Relaxed surfaces of Sn4ZrLuGaO13 (C2/m)

Miller indices refer to the conventional cell with roughly a = 25.7 Å, b = 3.2 Å, c = 15.5 Å, beta = 127.0°. A slab's termination, or an adsorbate's site, needn't be the most stable one. Unless it was free, the lattice is the bulk crystal's, which may come from another functional.

A (001) slab (2 Ga, 2 Lu, 26 O, 8 Sn and 2 Zr atoms), relaxed in r2SCAN with the first 17 atoms held:
40
Lattice="3.2152 0 0 -1.6076 12.9152 0 0 0 28.2847" pbc="T T F"
Sn 0 6.057 11.852
Lu 0 11.479 11.894
O 1.608 2.301 12.096
O 1.608 12.703 12.462
O 0 7.807 12.881
O 1.608 5.387 12.96
Zr 0 1.631 13.287
Sn 1.608 9.01 13.486
O 0 10.242 13.764
O 0 3.461 14.392
O 1.608 1.088 14.508
Sn 1.608 4.646 14.927
O 1.608 8.205 15.346
O 0 5.832 15.462
O 1.608 11.966 16.09
Sn 1.608 0.283 16.368
Zr 0 7.662 16.567
O 1.608 0.383 7.454
Sn 0 0.11 8.629
O 0 8.826 9.303
O 0 2.075 9.451
O 0 12.41 9.868
Ga 1.608 8.617 10.07
Sn 1.608 3.082 10.285
O 0 4.339 10.587
O 1.608 6.778 10.754
O 1.608 9.896 11.534
O 0 1.473 16.879
O 1.608 3.882 16.867
O 0 9.463 17.577
O 1.608 6.972 17.729
Lu 1.608 10.813 17.888
Sn 0 3.172 17.997
O 0 12.287 18.316
O 1.608 2.359 19.045
O 0 4.836 19.182
Sn 1.608 6.173 19.59
Ga 1.608 0.627 19.838
O 0 7.091 20.367
O 0 0.283 20.548

A (101) slab (6 Ga, 6 Lu, 78 O, 24 Sn and 6 Zr atoms), relaxed in r2SCAN with the first 46 atoms held:
120
Lattice="3.2152 0 0 0 37.2278 0 0 0 28.8751" pbc="T T F"
O 1.608 9.197 11.901
O 0 34.623 12.05
O 1.608 19.334 12.336
O 0 31.425 12.258
O 1.608 16.136 12.544
O 0 4.334 12.693
Ga 0 9.25 12.854
Sn 0 27.833 12.962
O 1.608 26.578 13.109
O 1.608 29.168 13.135
O 0 0.883 13.159
Sn 1.608 31.16 13.525
Lu 1.608 12.543 13.592
O 0 10.882 13.738
O 0 13.886 13.722
O 1.608 22.783 13.653
Zr 0 15.898 13.89
O 0 7.803 14.025
O 1.608 33.151 14.044
Sn 0 34.485 14.088
O 0 17.991 14.326
O 1.608 35.781 14.251
Sn 1.608 0.673 14.438
Sn 1.608 19.287 14.438
O 0 20.583 14.549
O 1.608 2.793 14.625
Sn 0 4.088 14.787
O 1.608 5.423 14.831
O 0 30.771 14.85
Zr 0 22.675 14.985
O 0 27.692 15.137
O 1.608 15.791 15.222
O 0 24.688 15.153
Sn 1.608 7.414 15.35
Lu 1.608 26.031 15.283
O 0 0.463 15.717
O 1.608 9.406 15.74
O 1.608 11.996 15.766
Sn 0 10.741 15.913
Ga 0 29.323 16.021
O 0 34.24 16.182
O 1.608 22.438 16.331
O 1.608 19.24 16.539
O 0 7.149 16.617
O 0 3.951 16.825
O 1.608 29.376 16.974
O 0 21.452 7.708
O 1.608 6.665 7.959
O 0 28.413 8.347
O 0 4.147 8.388
Ga 1.608 21.453 8.489
O 0 1.611 8.711
Sn 1.608 2.868 8.758
O 1.608 13.022 8.8
Sn 0 6.161 9.002
O 1.608 25.988 9.114
Lu 0 24.724 9.436
Zr 1.608 28.073 9.433
O 0 34.969 9.403
O 1.608 23.104 9.514
O 0 10.652 9.691
O 0 8.126 9.777
O 1.608 20.008 9.787
Sn 1.608 9.4 9.889
O 1.608 30.231 9.935
Sn 0 12.852 9.974
O 1.608 32.729 10.128
O 0 15.061 10.212
Sn 0 31.465 10.24
O 1.608 5.581 10.377
O 0 17.612 10.434
Zr 1.608 34.89 10.533
Sn 1.608 16.285 10.572
O 1.608 2.724 10.793
O 1.608 36.968 10.805
Lu 0 0.963 11.03
Sn 0 19.661 11.042
O 0 27.9 10.959
O 1.608 12.573 11.377
O 0 21.626 11.54
O 0 24.235 11.525
Sn 1.608 22.936 11.628
Ga 1.608 4.35 11.752
Ga 1.608 34.224 17.123
Sn 1.608 15.637 17.247
O 0 16.948 17.335
O 0 14.339 17.35
O 1.608 26 17.498
Lu 0 0.383 17.845
Sn 0 18.913 17.833
O 0 10.674 17.917
O 1.608 1.606 18.07
O 1.608 35.85 18.082
Zr 1.608 3.683 18.342
Sn 1.608 22.289 18.303
O 0 20.962 18.441
O 1.608 32.992 18.498
Sn 0 7.109 18.635
O 1.608 5.845 18.747
O 0 23.513 18.663
O 1.608 8.343 18.94
Sn 0 25.722 18.901
Sn 1.608 29.174 18.987
O 1.608 18.565 19.088
O 0 30.448 19.099
O 0 27.922 19.184
Zr 1.608 10.501 19.442
Lu 0 13.85 19.439
O 1.608 15.47 19.361
O 0 3.605 19.472
O 1.608 12.585 19.761
Sn 0 32.413 19.873
O 1.608 25.552 20.076
Sn 1.608 35.706 20.117
O 0 36.963 20.164
Ga 1.608 17.121 20.386
O 0 10.161 20.528
O 0 34.427 20.487
O 1.608 31.909 20.916
O 0 17.122 21.167

A (20-1) slab (2 Ga, 2 Lu, 26 O, 8 Sn and 2 Zr atoms), relaxed in r2SCAN with the first 18 atoms held:
40
Lattice="3.2152 0 0 1.6076 12.8612 0 0 0 27.4471" pbc="T T F"
O 1.608 1.88 11.365
Ga 3.215 4.77 11.36
O 1.608 5.725 11.357
Sn 1.608 7.803 11.712
O 1.608 9.831 11.956
Zr 3.215 11.163 12.263
O 1.608 12.488 12.441
Sn 3.215 1.638 12.689
O 3.215 3.802 12.944
O 3.215 7.573 12.997
O 1.608 1.718 13.95
O 3.215 10.89 14.264
Lu 1.608 3.861 14.61
O 1.608 6.009 14.827
Sn 3.215 7.275 15.104
O 1.608 8.542 15.381
Lu 1.608 10.69 15.599
O 3.215 3.661 15.944
O 3.215 12.036 7.584
O 1.608 7.266 7.851
Sn 3.215 8.34 8.409
O 1.608 9.704 8.605
Sn 1.608 11.777 8.74
O 3.215 1.306 8.78
Sn 1.608 2.326 9.442
O 3.215 3.687 9.821
O 3.215 11.751 10.187
O 3.215 7.874 10.408
O 1.608 12.631 16.603
O 3.215 10.383 17.191
O 3.215 7.059 17.289
Zr 3.215 3.117 17.833
O 1.608 1.861 18.032
Sn 3.215 12.527 18.006
Ga 3.215 8.87 18.145
O 1.608 4.418 18.237
Sn 1.608 6.389 18.815
O 1.608 8.499 18.975
O 1.608 12.348 19.199
O 3.215 6.157 19.901

A (201) slab (4 Ga, 4 Lu, 52 O, 16 Sn and 4 Zr atoms), relaxed in r2SCAN with the first 34 atoms held:
80
Lattice="3.2152 0 0 1.6076 25.4062 0 0 0 27.6202" pbc="T T F"
O 1.608 4.172 11.638
O 1.608 10.803 11.565
Lu 3.215 2.559 12.062
O 1.608 1.214 12.16
Ga 1.608 5.929 12.234
O 3.215 22.471 12.256
Zr 3.215 24.608 12.333
Zr 3.215 17.743 12.396
Sn 1.608 21.175 12.365
Ga 3.215 11.015 12.495
O 3.215 19.879 12.473
O 3.215 15.731 12.57
Lu 1.608 14.385 12.667
O 3.215 12.773 13.092
O 3.215 6.142 13.165
O 1.608 17.861 13.727
O 1.608 24.6 13.7
O 3.215 9.786 13.893
O 3.215 2.819 14.205
O 1.608 21.483 14.444
O 1.608 14.212 14.903
O 1.608 7.576 15.089
O 1.608 4.949 15.328
Sn 3.215 6.253 15.27
Sn 1.608 9.626 15.264
O 1.608 11.655 15.314
Sn 3.215 13 15.259
Sn 1.608 2.828 15.501
O 1.608 0.706 15.674
Sn 1.608 18.061 15.744
O 3.215 19.406 15.689
Sn 3.215 21.436 15.738
Sn 1.608 24.808 15.732
O 3.215 23.486 15.914
O 1.608 20.965 7.703
O 1.608 13.958 7.885
O 1.608 7.532 8.081
O 1.608 0.243 8.583
O 3.215 18.78 8.742
O 3.215 5.156 8.939
Sn 3.215 21.018 8.872
O 3.215 23.122 8.938
O 3.215 16.233 8.97
Sn 1.608 24.471 8.964
O 3.215 11.803 9.13
Sn 3.215 14.084 9.066
Sn 1.608 17.56 9.07
Sn 3.215 7.281 9.201
Sn 1.608 3.995 9.533
Sn 1.608 10.644 9.547
O 3.215 9.321 9.659
O 3.215 2.756 9.788
O 1.608 20.945 10.318
O 1.608 13.973 10.504
O 1.608 6.852 10.644
O 1.608 24.589 11.023
O 1.608 17.721 11.056
O 3.215 16.811 16.104
O 3.215 9.557 16.541
O 3.215 2.772 16.84
O 1.608 21.341 17.064
O 3.215 13.271 17.248
O 3.215 6.414 17.278
O 1.608 24.984 17.847
O 1.608 18.291 17.882
Lu 3.215 16.747 18.24
Ga 1.608 0.298 18.334
Sn 3.215 9.961 18.523
O 1.608 11.201 18.63
Ga 1.608 20.118 18.552
O 1.608 15.52 18.749
Zr 1.608 6.551 18.834
O 1.608 8.712 18.83
Zr 1.608 13.432 18.77
Lu 3.215 3.215 18.936
O 1.608 4.461 19.079
O 3.215 20.259 19.344
O 1.608 1.683 19.371
O 3.215 13.234 19.898
O 3.215 6.674 19.955
